Relaxed structures: Al0.125Ga0.875P/GaAs0.4375P0.5625 on GaP(001)

Each layer is strained to the substrate's lattice, and an alloy is one quasirandom cell.

A superlattice of the two layers (Al4As9Ga44P39), relaxed in r2SCAN:
96
Lattice="7.6863 0 0 0 7.6863 0 0 0 33.168" pbc="T T T"
Ga 3.84 7.683 0.642
Ga 3.851 3.848 0.659
Ga 7.678 3.878 0.686
Al 0.002 7.644 0.673
P 1.928 3.849 2.028
P 5.757 3.848 2.043
P 1.929 7.68 2.027
P 5.757 7.68 2.023
Ga 1.924 1.922 3.391
Al 5.763 1.917 3.392
Ga 1.933 5.764 3.401
Ga 5.754 5.767 3.404
P 0 1.92 4.755
P 3.843 1.921 4.759
P 0.001 5.766 4.756
P 3.842 5.765 4.773
Ga 0.003 -0.001 6.123
Ga 3.841 0.002 6.13
Ga 0.002 3.843 6.121
Ga 3.841 3.84 6.127
P 1.92 0 7.49
P 5.766 0.001 7.488
P 1.921 3.843 7.489
P 5.765 3.842 7.487
Ga 1.921 1.922 8.852
Ga 5.765 1.923 8.853
Ga 1.922 5.764 8.851
Ga 5.765 5.763 8.852
P 0.001 1.919 10.215
P 3.842 1.92 10.217
P 0.002 5.766 10.216
P 3.841 5.766 10.215
Al 7.685 0 11.584
Ga 0.004 3.842 11.573
Ga 3.839 3.844 11.577
Ga 3.842 7.685 11.585
P 1.92 3.841 12.947
P 5.766 3.839 12.93
P 1.92 0.003 12.952
P 5.766 0.001 12.952
Ga 1.923 1.924 14.324
Al 5.762 1.932 14.311
Ga 1.916 5.763 14.311
Ga 5.771 5.75 14.299
P 3.848 1.935 15.683
P 7.681 1.934 15.682
P 3.849 5.754 15.658
P 7.682 5.756 15.679
Ga 7.648 0.001 17.027
Ga 3.878 7.674 17.008
Ga 0.004 3.845 17.069
Ga 3.839 3.858 17.053
P 1.929 3.855 18.441
P 5.758 3.852 18.416
As 1.928 7.678 18.437
P 5.755 7.678 18.413
Ga 5.727 1.923 19.761
Ga 1.964 1.965 19.83
Ga 5.763 5.764 19.797
Ga 1.922 5.725 19.867
P 3.87 1.928 21.196
As 7.664 1.927 21.214
P 3.867 5.759 21.196
P 7.661 5.759 21.198
Ga 3.895 3.846 22.565
Ga 7.634 3.896 22.619
Ga 7.641 7.633 22.611
Ga 3.888 7.685 22.558
As 1.937 3.86 24.001
P 5.747 3.86 23.999
As 1.937 7.67 24.001
P 5.748 7.67 23.999
Ga 5.762 1.929 25.339
Ga 1.921 1.921 25.435
Ga 5.717 5.758 25.39
Ga 1.974 5.765 25.484
As 3.871 1.929 26.847
As 7.656 1.932 26.848
P 3.873 5.756 26.846
As 7.661 5.756 26.847
Ga 3.899 7.635 28.239
Ga 7.629 -0.001 28.29
Ga 7.674 3.846 28.33
Ga 3.858 3.893 28.276
P 1.941 3.861 29.656
P 5.747 3.859 29.68
As 1.938 7.672 29.657
P 5.746 7.67 29.684
Ga 5.71 1.926 31.019
Ga 1.979 1.968 31.042
Ga 1.924 5.722 31.095
Ga 5.761 5.76 31.074
As 7.682 1.924 32.429
P 7.683 5.755 32.447
P 3.85 1.932 32.451
P 3.846 5.756 32.451
